Relaxed structures from a DFT study of H at the coincidence interface of Al(111) with Ti-terminated TiN(111)

They can include metastable forms and reference structures, such as a clean host or a free molecule. Learned potentials proposed many of the starting structures, and made any amorphous part.

A periodic cell (Al77HN36Ti48), relaxed in r2SCAN with the first 37 atoms held:
162
Lattice="9.8873 2.4465 0 -7.0623 7.3394 0 0 0 23.5013" pbc="T T T"
N 0.51 1.651 18.989
N 8.289 2.084 19.009
N -2.309 2.472 18.959
N 5.453 2.889 18.996
N 2.589 3.69 18.996
N -0.232 4.516 18.959
N -3.041 5.292 18.959
N 4.726 5.708 18.989
N -5.85 6.094 19.009
N 1.867 6.548 19.009
N -0.931 7.368 18.989
N -3.736 8.148 18.996
Ti -0.648 2.906 20.138
Ti -3.495 3.637 20.138
Ti -1.439 5.737 20.138
Ti 3.514 6.868 20.136
Ti -6.95 7.361 20.136
Ti 0.68 7.838 20.136
Ti 4.964 1.277 20.159
Ti 2.175 2.038 20.159
Ti 7.121 3.331 20.173
Ti 4.229 4.073 20.159
Ti 1.371 4.913 20.173
Ti -4.187 6.482 20.173
Al 6.525 2.104 22.445
Al 3.789 2.462 22.415
Al 0.879 2.618 22.442
Al 5.379 4.905 22.442
Al 2.732 5.011 22.445
Al -1.953 7.204 22.442
Al -4.951 7.612 22.445
Al -1.913 2.465 22.463
Al -0.424 4.862 22.463
Al -3.245 4.953 22.463
Al 9.144 2.446 22.593
Al 1.126 7.108 22.593
Al 3.923 7.619 22.593
Al 5.182 1.646 1.29
Al -0.47 1.657 1.295
Al 2.368 1.688 1.286
Al -1.863 4.107 1.29
Al 0.997 4.111 1.272
Al 3.814 4.1 1.291
Al 6.601 4.077 1.281
Al -0.438 6.538 1.296
Al -6.122 6.601 1.349
Al -3.296 6.583 1.276
Al 5.208 6.572 1.302
Al 2.43 6.544 1.351
Al 0.928 8.956 1.351
Al 0.97 0.873 3.613
Al -0.445 3.3 3.583
Al 2.38 3.297 3.605
Al 5.19 3.303 3.604
Al 8.007 3.306 3.598
Al 0.967 5.732 3.602
Al 3.797 5.74 3.615
Al 6.609 5.747 3.583
Al -4.674 5.765 3.597
Al -1.86 5.757 3.584
Al -3.27 8.21 3.604
Al -0.467 8.195 3.617
Al 2.375 8.199 3.622
Al -1.873 2.512 5.904
Al 0.961 2.511 5.926
Al 6.585 2.509 5.913
Al 9.43 2.523 5.885
Al -3.266 4.949 5.904
Al -0.459 4.937 5.901
Al 2.381 4.931 5.92
Al 5.201 4.948 5.928
Al -4.676 7.411 5.914
Al -1.873 7.393 5.926
Al 0.949 7.381 5.878
Al 3.804 7.398 5.886
Al 3.785 2.507 5.958
Al -6.118 6.636 8.13
Al 2.414 6.605 8.121
Al 0.934 9.001 8.106
Al -0.525 1.693 8.211
Al 0.983 4.129 8.24
Al 6.584 4.137 8.234
Al -0.404 6.534 8.194
Al -3.267 6.611 8.245
Al 5.226 6.658 8.207
Al 5.19 1.649 8.265
Al 2.335 1.727 8.269
Al -1.863 4.141 8.262
Al 3.824 4.17 8.281
Al 8.356 2.294 10.627
Al -2.298 2.554 10.63
Al 5.475 2.935 10.629
Al 2.562 3.632 10.632
Al -0.261 4.543 10.632
Al -3.071 5.263 10.634
Al -1.085 7.343 10.626
Al -3.747 8.127 10.634
Al 0.558 1.651 10.651
Al 4.733 5.699 10.652
Al 1.963 6.4 10.674
Al 4.03 8.502 10.674
H 0.735 7.8 10.95
Ti 0.728 7.776 12.79
Ti 0.029 0.02 12.867
Ti 4.965 1.256 12.851
Ti 2.146 2.055 12.864
Ti -0.681 2.872 12.864
Ti 7.082 3.292 12.86
Ti -3.515 3.691 12.874
Ti 4.248 4.097 12.852
Ti 1.429 4.906 12.867
Ti -1.391 5.734 12.865
Ti -4.213 6.546 12.864
Ti 3.549 6.947 12.874
N 1.675 0.423 14.033
N -1.152 1.242 14.024
N 6.621 1.651 14.018
N 3.789 2.468 14.033
N 0.964 3.276 14.031
N -1.861 4.096 14.025
N 5.901 4.504 14.028
N -4.688 4.912 14.031
N 3.075 5.316 14.032
N 0.26 6.148 14.019
N -2.566 6.957 14.025
N 2.367 8.173 14.022
Ti 3.32 0.833 15.244
Ti 0.495 1.648 15.243
Ti 8.265 2.057 15.232
Ti -2.328 2.463 15.241
Ti 5.435 2.877 15.24
Ti 2.61 3.69 15.245
Ti -0.216 4.503 15.241
Ti -3.04 5.32 15.242
Ti 4.726 5.724 15.243
Ti -5.86 6.133 15.244
Ti 1.899 6.549 15.234
Ti -0.917 7.365 15.23
N 0.026 0.014 16.508
N 4.969 1.246 16.508
N 2.145 2.053 16.512
N -0.68 2.873 16.5
N 7.088 3.282 16.503
N -3.512 3.684 16.5
N 4.255 4.093 16.511
N 1.429 4.914 16.504
N -1.391 5.733 16.497
N -4.214 6.537 16.507
N 3.547 6.946 16.509
N 0.728 7.772 16.506
Ti -1.146 1.236 17.78
Ti 6.621 1.66 17.774
Ti 3.79 2.463 17.779
Ti 0.968 3.275 17.775
Ti -1.861 4.094 17.765
Ti 5.903 4.5 17.775
Ti -4.694 4.903 17.781
Ti 3.068 5.316 17.778
Ti 0.257 6.143 17.776
Ti -2.565 6.952 17.774
Ti -5.384 7.752 17.778
Ti 2.375 8.171 17.78

A periodic cell (Al76HN36Ti48), relaxed in r2SCAN with the first 37 atoms held:
161
Lattice="9.8873 2.4465 0 -7.0623 7.3394 0 0 0 23.5013" pbc="T T T"
N 0.51 1.651 18.989
N 8.289 2.084 19.009
N -2.309 2.472 18.959
N 5.453 2.889 18.996
N 2.589 3.69 18.996
N -0.232 4.516 18.959
N -3.041 5.292 18.959
N 4.726 5.708 18.989
N -5.85 6.094 19.009
N 1.867 6.548 19.009
N -0.931 7.368 18.989
N -3.736 8.148 18.996
Ti -0.648 2.906 20.138
Ti -3.495 3.637 20.138
Ti -1.439 5.737 20.138
Ti 3.514 6.868 20.136
Ti -6.95 7.361 20.136
Ti 0.68 7.838 20.136
Ti 4.964 1.277 20.159
Ti 2.175 2.038 20.159
Ti 7.121 3.331 20.173
Ti 4.229 4.073 20.159
Ti 1.371 4.913 20.173
Ti -4.187 6.482 20.173
Al 6.525 2.104 22.445
Al 3.789 2.462 22.415
Al 0.879 2.618 22.442
Al 5.379 4.905 22.442
Al 2.732 5.011 22.445
Al -1.953 7.204 22.442
Al -4.951 7.612 22.445
Al -1.913 2.465 22.463
Al -0.424 4.862 22.463
Al -3.245 4.953 22.463
Al 9.144 2.446 22.593
Al 1.126 7.108 22.593
Al 3.923 7.619 22.593
Al 5.166 1.64 1.291
Al -0.485 1.651 1.301
Al 2.352 1.683 1.292
Al -1.875 4.105 1.295
Al 0.984 4.106 1.274
Al 3.798 4.096 1.297
Al 6.583 4.072 1.285
Al -0.451 6.535 1.3
Al -3.309 6.575 1.28
Al 5.193 6.565 1.305
Al 2.418 6.538 1.357
Al -6.135 6.595 1.353
Al 0.916 8.951 1.353
Al 0.948 0.863 3.623
Al -0.464 3.29 3.585
Al 2.362 3.29 3.618
Al 5.166 3.294 3.612
Al 7.984 3.295 3.601
Al -1.879 5.748 3.588
Al 0.947 5.723 3.608
Al 3.776 5.729 3.633
Al 6.59 5.739 3.587
Al -4.701 5.755 3.608
Al -3.292 8.199 3.607
Al -0.487 8.183 3.624
Al 2.358 8.189 3.633
Al -1.896 2.495 5.906
Al 0.935 2.503 5.94
Al 6.563 2.491 5.924
Al 9.395 2.503 5.897
Al -3.297 4.931 5.907
Al -0.485 4.922 5.904
Al 5.178 4.932 5.936
Al -4.713 7.397 5.918
Al -1.908 7.38 5.924
Al 0.931 7.365 5.898
Al 3.756 7.364 5.934
Al 3.757 2.493 5.97
Al 2.35 4.935 5.95
Al -6.174 6.619 8.141
Al 0.893 8.944 8.147
Al -0.553 1.674 8.215
Al 6.563 4.11 8.236
Al -0.456 6.506 8.183
Al -3.332 6.592 8.235
Al 5.191 6.641 8.222
Al 5.15 1.618 8.278
Al 2.301 1.722 8.296
Al -1.891 4.123 8.26
Al 0.976 4.145 8.266
Al 3.811 4.155 8.285
Al 2.381 6.579 8.29
Al 0.54 1.596 10.646
Al -2.283 2.497 10.624
Al 5.466 2.96 10.622
Al 2.536 3.648 10.618
Al -0.271 4.55 10.616
Al -3.04 5.275 10.62
Al 4.652 5.709 10.649
Al -0.872 7.441 10.63
Al -3.678 8.116 10.628
Al 8.325 2.122 10.672
Al 4.044 8.5 10.67
H 1.901 6.551 11.944
Ti 4.971 1.261 12.849
Ti 4.247 4.099 12.844
Ti -1.384 5.744 12.847
Ti 0.031 0.018 12.868
Ti 2.147 2.052 12.852
Ti -0.675 2.875 12.86
Ti 7.082 3.293 12.862
Ti -3.512 3.693 12.861
Ti 1.436 4.921 12.853
Ti -4.205 6.547 12.86
Ti 3.542 6.947 12.87
Ti 0.74 7.773 12.865
N 1.68 0.424 14.029
N -1.15 1.245 14.023
N 6.617 1.66 14.023
N 3.789 2.468 14.027
N 0.97 3.28 14.019
N -1.857 4.101 14.013
N 5.903 4.508 14.022
N -4.684 4.913 14.022
N 3.079 5.316 14.026
N 0.258 6.141 14.017
N -2.561 6.961 14.021
N 2.381 8.18 14.028
Ti 3.321 0.836 15.24
Ti 0.499 1.654 15.237
Ti 8.266 2.062 15.24
Ti -2.326 2.467 15.238
Ti 5.441 2.876 15.237
Ti 2.61 3.69 15.237
Ti -0.212 4.509 15.233
Ti -3.038 5.319 15.233
Ti 4.732 5.728 15.238
Ti -5.859 6.132 15.241
Ti 1.903 6.548 15.248
Ti -0.918 7.366 15.235
N 0.03 0.016 16.508
N 4.969 1.248 16.509
N 2.147 2.054 16.509
N -0.678 2.873 16.498
N 7.089 3.286 16.505
N -3.51 3.686 16.498
N 4.255 4.095 16.507
N 1.431 4.913 16.505
N -1.389 5.733 16.495
N -4.211 6.538 16.506
N 3.55 6.947 16.51
N 0.729 7.773 16.51
Ti -1.146 1.236 17.778
Ti 6.621 1.661 17.775
Ti 3.789 2.464 17.775
Ti 0.968 3.275 17.772
Ti -1.86 4.094 17.761
Ti 5.903 4.501 17.772
Ti -4.693 4.904 17.777
Ti 3.069 5.316 17.776
Ti 0.257 6.142 17.778
Ti -2.564 6.952 17.772
Ti -5.383 7.753 17.776
Ti 2.377 8.172 17.783

A periodic cell (Al77HN36Ti48), relaxed in r2SCAN with the first 37 atoms held:
162
Lattice="9.8873 2.4465 0 -7.0623 7.3394 0 0 0 23.5013" pbc="T T T"
N 0.51 1.651 18.989
N 8.289 2.084 19.009
N -2.309 2.472 18.959
N 5.453 2.889 18.996
N 2.589 3.69 18.996
N -0.232 4.516 18.959
N -3.041 5.292 18.959
N 4.726 5.708 18.989
N -5.85 6.094 19.009
N 1.867 6.548 19.009
N -0.931 7.368 18.989
N -3.736 8.148 18.996
Ti -0.648 2.906 20.138
Ti -3.495 3.637 20.138
Ti -1.439 5.737 20.138
Ti 3.514 6.868 20.136
Ti -6.95 7.361 20.136
Ti 0.68 7.838 20.136
Ti 4.964 1.277 20.159
Ti 2.175 2.038 20.159
Ti 7.121 3.331 20.173
Ti 4.229 4.073 20.159
Ti 1.371 4.913 20.173
Ti -4.187 6.482 20.173
Al 6.525 2.104 22.445
Al 3.789 2.462 22.415
Al 0.879 2.618 22.442
Al 5.379 4.905 22.442
Al 2.732 5.011 22.445
Al -1.953 7.204 22.442
Al -4.951 7.612 22.445
Al -1.913 2.465 22.463
Al -0.424 4.862 22.463
Al -3.245 4.953 22.463
Al 9.144 2.446 22.593
Al 1.126 7.108 22.593
Al 3.923 7.619 22.593
Al 5.19 1.639 1.29
Al -0.461 1.653 1.296
Al 2.377 1.68 1.288
Al -1.854 4.101 1.289
Al 1.006 4.104 1.272
Al 3.823 4.093 1.289
Al 6.609 4.072 1.28
Al -0.431 6.53 1.298
Al 2.438 6.537 1.349
Al -3.286 6.574 1.278
Al 5.217 6.567 1.301
Al -6.112 6.597 1.35
Al 0.937 8.95 1.352
Al 0.983 0.861 3.615
Al -0.43 3.291 3.585
Al 2.395 3.287 3.603
Al 5.205 3.291 3.602
Al 8.021 3.298 3.597
Al -1.847 5.746 3.587
Al 0.98 5.724 3.605
Al 3.811 5.728 3.612
Al 6.623 5.737 3.582
Al -4.659 5.754 3.599
Al -3.257 8.198 3.606
Al -0.453 8.182 3.617
Al 2.387 8.187 3.622
Al -1.849 2.5 5.902
Al 0.983 2.496 5.927
Al 6.608 2.491 5.914
Al 9.446 2.506 5.888
Al -3.244 4.933 5.908
Al -0.439 4.926 5.908
Al 2.404 4.92 5.913
Al 5.223 4.931 5.922
Al -4.659 7.399 5.915
Al -1.851 7.378 5.929
Al 0.972 7.37 5.889
Al 3.823 7.381 5.888
Al 3.805 2.489 5.955
Al -6.1 6.617 8.126
Al 2.457 6.572 8.136
Al 0.955 8.977 8.129
Al -0.5 1.679 8.207
Al 1.019 4.115 8.221
Al 6.618 4.119 8.217
Al -0.383 6.513 8.212
Al -3.243 6.59 8.236
Al 5.252 6.629 8.202
Al 5.21 1.64 8.262
Al 2.357 1.701 8.278
Al -1.836 4.131 8.277
Al 3.857 4.139 8.27
Al 0.566 1.575 10.649
Al -2.294 2.514 10.628
Al 5.457 3.001 10.62
Al 2.561 3.649 10.622
Al -0.181 4.394 10.622
Al -3.198 5.216 10.603
Al 4.611 5.717 10.643
Al -0.828 7.612 10.611
Al -3.675 8.105 10.629
Al 8.336 2.16 10.677
Al 1.796 6.543 10.67
Al 3.987 8.516 10.68
H -1.419 5.774 10.973
Ti -1.396 5.741 12.793
Ti 0.026 0.023 12.882
Ti 4.965 1.261 12.852
Ti 2.145 2.056 12.854
Ti -0.685 2.871 12.865
Ti 7.077 3.29 12.861
Ti -3.521 3.688 12.863
Ti 4.244 4.099 12.856
Ti 1.427 4.91 12.861
Ti -4.218 6.547 12.86
Ti 3.539 6.951 12.873
Ti 0.727 7.781 12.871
N 1.674 0.427 14.033
N -1.157 1.243 14.03
N 6.612 1.66 14.029
N 3.785 2.469 14.031
N 0.963 3.278 14.024
N -1.863 4.107 14.014
N 5.898 4.505 14.027
N -4.693 4.912 14.024
N 3.072 5.319 14.033
N 0.245 6.139 14.019
N -2.563 6.954 14.018
N 2.374 8.177 14.036
Ti 3.313 0.838 15.24
Ti 0.495 1.652 15.243
Ti 8.262 2.061 15.247
Ti -2.333 2.462 15.239
Ti 5.436 2.875 15.241
Ti 2.606 3.691 15.242
Ti -0.219 4.511 15.23
Ti -3.04 5.32 15.23
Ti 4.726 5.727 15.242
Ti -5.864 6.132 15.246
Ti 1.903 6.548 15.245
Ti -0.923 7.362 15.232
N 0.027 0.017 16.511
N 4.966 1.246 16.508
N 2.145 2.053 16.511
N -0.682 2.875 16.497
N 7.086 3.286 16.507
N -3.512 3.687 16.497
N 4.253 4.095 16.511
N 1.427 4.913 16.504
N -1.394 5.732 16.495
N -4.213 6.538 16.504
N 3.546 6.946 16.511
N 0.724 7.771 16.509
Ti -1.147 1.237 17.781
Ti 6.62 1.662 17.777
Ti 3.788 2.463 17.778
Ti 0.967 3.275 17.775
Ti -1.862 4.095 17.761
Ti 5.902 4.501 17.775
Ti -4.694 4.904 17.78
Ti 3.067 5.316 17.778
Ti 0.255 6.142 17.776
Ti -2.566 6.952 17.771
Ti -5.384 7.752 17.778
Ti 2.375 8.171 17.784

A slab (Al77HN36Ti48, net moment 6.3 μB), relaxed in r2SCAN with the first 37 atoms held:
162
Lattice="9.8873 2.4465 0 -7.0623 7.3394 0 0 0 34.39" pbc="T T F"
N 0.51 1.651 12.613
N 8.289 2.085 12.632
N -2.309 2.472 12.582
N 5.453 2.889 12.619
N 2.589 3.69 12.619
N -0.232 4.516 12.582
N -3.04 5.293 12.582
N 4.727 5.708 12.613
N -5.85 6.095 12.632
N 1.868 6.548 12.632
N -0.93 7.368 12.613
N -3.735 8.148 12.619
Ti 4.965 1.277 13.782
Ti 2.176 2.038 13.782
Ti -0.648 2.907 13.762
Ti 7.121 3.331 13.797
Ti -3.494 3.637 13.762
Ti 4.229 4.073 13.782
Ti 1.372 4.914 13.797
Ti -1.438 5.737 13.762
Ti -4.186 6.482 13.797
Ti 3.514 6.868 13.76
Ti -6.95 7.361 13.76
Ti 0.68 7.838 13.76
Al 3.79 2.463 16.039
Al 6.525 2.105 16.068
Al -1.913 2.465 16.087
Al 0.879 2.618 16.066
Al -0.423 4.862 16.087
Al 5.38 4.905 16.066
Al -3.244 4.954 16.087
Al 2.732 5.011 16.068
Al -1.952 7.204 16.066
Al -4.95 7.612 16.068
Al 9.144 2.447 16.217
Al 1.126 7.108 16.217
Al 3.923 7.62 16.217
H -3.037 5.318 5.496
Ti 0.03 0.015 6.503
Ti 4.968 1.249 6.5
Ti 2.146 2.05 6.501
Ti -0.678 2.867 6.501
Ti 7.083 3.287 6.502
Ti -3.507 3.696 6.505
Ti 4.264 4.099 6.501
Ti 1.429 4.911 6.503
Ti -1.398 5.725 6.505
Ti -4.208 6.536 6.505
Ti 3.548 6.947 6.503
Ti 0.723 7.762 6.503
N 1.666 0.43 7.647
N -1.15 1.239 7.642
N 6.615 1.652 7.645
N 3.791 2.465 7.646
N 0.966 3.277 7.644
N -1.86 4.094 7.641
N 5.905 4.492 7.646
N -4.688 4.908 7.642
N 3.079 5.317 7.645
N 0.268 6.138 7.645
N -2.567 6.95 7.643
N 2.375 8.171 7.644
Ti 3.315 0.83 8.863
Ti 0.498 1.646 8.863
Ti 8.265 2.057 8.861
Ti -2.333 2.461 8.859
Ti 5.438 2.872 8.866
Ti 2.612 3.687 8.862
Ti -0.212 4.509 8.859
Ti -3.04 5.317 8.867
Ti 4.732 5.721 8.861
Ti -5.861 6.134 8.862
Ti 1.903 6.543 8.865
Ti -0.918 7.356 8.861
N 0.029 0.014 10.134
N 4.968 1.243 10.134
N 2.145 2.052 10.135
N -0.679 2.872 10.123
N 7.089 3.282 10.13
N -3.511 3.683 10.125
N 4.256 4.093 10.135
N 1.431 4.912 10.131
N -1.392 5.729 10.125
N -4.214 6.535 10.131
N 3.55 6.945 10.133
N 0.729 7.77 10.134
Ti -1.146 1.236 11.402
Ti 6.62 1.659 11.4
Ti 3.79 2.462 11.401
Ti 0.968 3.275 11.397
Ti -1.86 4.093 11.385
Ti 5.904 4.5 11.398
Ti -4.693 4.904 11.403
Ti 3.071 5.315 11.4
Ti 0.258 6.141 11.403
Ti -2.565 6.953 11.398
Ti -5.383 7.752 11.401
Ti 2.378 8.171 11.406
Al -0.464 1.648 18.426
Al 5.186 1.634 18.418
Al 2.376 1.672 18.416
Al -1.859 4.095 18.412
Al 0.998 4.096 18.402
Al 3.814 4.091 18.42
Al 6.601 4.071 18.409
Al -0.436 6.525 18.422
Al -3.287 6.564 18.404
Al 5.214 6.559 18.426
Al 2.431 6.534 18.479
Al -6.112 6.59 18.48
Al 0.933 8.953 18.482
Al 0.962 0.854 20.743
Al -0.447 3.287 20.702
Al 2.38 3.286 20.735
Al 5.194 3.285 20.734
Al 8.01 3.288 20.723
Al -4.675 5.742 20.724
Al -1.866 5.732 20.702
Al 0.964 5.72 20.725
Al 3.802 5.726 20.747
Al 6.614 5.729 20.703
Al -3.278 8.187 20.733
Al -0.467 8.17 20.742
Al 2.377 8.178 20.751
Al -1.872 2.485 23.02
Al 0.947 2.489 23.045
Al 6.595 2.477 23.047
Al 9.422 2.495 23.035
Al -3.282 4.93 23.023
Al -0.458 4.922 23.016
Al 2.376 4.927 23.048
Al 5.198 4.933 23.046
Al -4.7 7.388 23.049
Al -1.874 7.367 23.042
Al 0.954 7.362 23.032
Al 3.791 7.381 23.037
Al 3.777 2.484 23.067
Al -0.526 1.677 25.347
Al -1.871 4.116 25.343
Al 0.975 4.115 25.325
Al 6.591 4.105 25.334
Al -0.429 6.502 25.332
Al -6.154 6.634 25.327
Al -3.296 6.584 25.332
Al 2.435 6.567 25.323
Al 0.914 8.949 25.32
Al 5.174 1.623 25.372
Al 2.336 1.71 25.37
Al 3.83 4.128 25.375
Al 5.223 6.63 25.362
Al 0.759 1.373 27.715
Al -2.076 2.45 27.662
Al 5.453 3.066 27.697
Al 2.425 3.587 27.681
Al -0.308 4.753 27.659
Al -3.118 5.14 27.672
Al 4.442 5.612 27.745
Al -0.799 7.688 27.724
Al -3.539 8.097 27.685
Al 8.433 2.139 27.894
Al 1.797 6.606 27.916
Al 4.099 8.385 27.873

A slab (Al77HN36Ti48, net moment 6.3 μB), relaxed in r2SCAN with the first 37 atoms held:
162
Lattice="9.8873 2.4465 0 -7.0623 7.3394 0 0 0 34.39" pbc="T T F"
N 0.51 1.651 12.613
N 8.289 2.085 12.632
N -2.309 2.472 12.582
N 5.453 2.889 12.619
N 2.589 3.69 12.619
N -0.232 4.516 12.582
N -3.04 5.293 12.582
N 4.727 5.708 12.613
N -5.85 6.095 12.632
N 1.868 6.548 12.632
N -0.93 7.368 12.613
N -3.735 8.148 12.619
Ti 4.965 1.277 13.782
Ti 2.176 2.038 13.782
Ti -0.648 2.907 13.762
Ti 7.121 3.331 13.797
Ti -3.494 3.637 13.762
Ti 4.229 4.073 13.782
Ti 1.372 4.914 13.797
Ti -1.438 5.737 13.762
Ti -4.186 6.482 13.797
Ti 3.514 6.868 13.76
Ti -6.95 7.361 13.76
Ti 0.68 7.838 13.76
Al 3.79 2.463 16.039
Al 6.525 2.105 16.068
Al -1.913 2.465 16.087
Al 0.879 2.618 16.066
Al -0.423 4.862 16.087
Al 5.38 4.905 16.066
Al -3.244 4.954 16.087
Al 2.732 5.011 16.068
Al -1.952 7.204 16.066
Al -4.95 7.612 16.068
Al 9.144 2.447 16.217
Al 1.126 7.108 16.217
Al 3.923 7.62 16.217
H 5.907 4.502 5.344
Ti 0.012 0.022 6.501
Ti 4.965 1.24 6.502
Ti 2.153 2.064 6.499
Ti -0.68 2.872 6.503
Ti 7.058 3.307 6.493
Ti 4.295 4.103 6.491
Ti 1.448 4.907 6.501
Ti -1.398 5.718 6.5
Ti 6.367 6.097 6.493
Ti -4.212 6.53 6.5
Ti 3.552 6.95 6.505
Ti 0.724 7.778 6.501
N 1.673 0.423 7.634
N -1.156 1.241 7.639
N 6.614 1.654 7.641
N 3.793 2.466 7.643
N 0.966 3.279 7.643
N -1.863 4.091 7.637
N -4.686 4.904 7.639
N 3.085 5.316 7.641
N 0.258 6.135 7.632
N -2.567 6.948 7.643
N 2.376 8.172 7.642
N 5.908 4.501 7.708
Ti 3.317 0.83 8.861
Ti 0.5 1.647 8.859
Ti 8.264 2.058 8.863
Ti -2.317 2.464 8.868
Ti 5.435 2.859 8.873
Ti 2.614 3.687 8.863
Ti -0.21 4.507 8.857
Ti -3.041 5.314 8.859
Ti 4.72 5.732 8.871
Ti -5.864 6.132 8.86
Ti 1.902 6.544 8.861
Ti -0.919 7.357 8.859
N 0.029 0.015 10.132
N 4.967 1.241 10.135
N 2.146 2.052 10.133
N -0.676 2.872 10.125
N 7.09 3.282 10.132
N -3.511 3.683 10.126
N 4.256 4.093 10.137
N 1.432 4.912 10.129
N -1.391 5.728 10.123
N -4.214 6.535 10.129
N 3.547 6.947 10.135
N 0.728 7.77 10.132
Ti -1.145 1.235 11.403
Ti 6.621 1.659 11.402
Ti 3.789 2.463 11.403
Ti 0.967 3.274 11.396
Ti -1.86 4.095 11.386
Ti 5.904 4.5 11.398
Ti -4.692 4.905 11.403
Ti 3.069 5.314 11.402
Ti 0.258 6.141 11.401
Ti -2.565 6.954 11.396
Ti -5.383 7.753 11.399
Ti 2.378 8.17 11.405
Al -0.464 1.649 18.427
Al 5.185 1.635 18.418
Al 2.377 1.672 18.416
Al -1.859 4.095 18.412
Al 0.998 4.096 18.403
Al 3.814 4.091 18.42
Al 6.601 4.071 18.409
Al -0.437 6.525 18.423
Al -3.287 6.564 18.404
Al 5.213 6.56 18.426
Al 2.43 6.535 18.479
Al -6.113 6.591 18.48
Al 0.932 8.953 18.482
Al 0.962 0.855 20.743
Al -0.448 3.287 20.702
Al 2.38 3.286 20.735
Al 5.194 3.285 20.735
Al 8.01 3.288 20.724
Al -4.675 5.742 20.724
Al -1.866 5.732 20.703
Al 0.963 5.721 20.726
Al 3.802 5.726 20.748
Al 6.614 5.73 20.703
Al -3.278 8.187 20.734
Al -0.467 8.17 20.742
Al 2.377 8.179 20.751
Al -1.873 2.485 23.02
Al 0.947 2.49 23.045
Al 6.595 2.477 23.047
Al 9.422 2.495 23.035
Al -3.282 4.93 23.023
Al -0.458 4.922 23.017
Al 2.376 4.927 23.048
Al 5.198 4.933 23.046
Al -4.701 7.388 23.05
Al -1.874 7.367 23.043
Al 0.954 7.362 23.033
Al 3.791 7.381 23.037
Al 3.777 2.484 23.068
Al -0.527 1.677 25.346
Al -1.871 4.116 25.343
Al 0.974 4.115 25.326
Al 6.59 4.104 25.334
Al -0.429 6.502 25.334
Al -6.154 6.633 25.329
Al -3.297 6.584 25.332
Al 2.435 6.566 25.323
Al 0.914 8.949 25.32
Al 5.174 1.622 25.372
Al 2.334 1.71 25.369
Al 3.828 4.126 25.376
Al 5.223 6.629 25.362
Al 0.754 1.372 27.715
Al -2.079 2.45 27.663
Al 5.451 3.065 27.697
Al 2.423 3.585 27.683
Al -0.307 4.753 27.659
Al -3.118 5.14 27.672
Al 4.438 5.612 27.745
Al -0.805 7.685 27.729
Al -3.544 8.098 27.684
Al 8.427 2.139 27.896
Al 1.795 6.608 27.915
Al 4.097 8.385 27.877
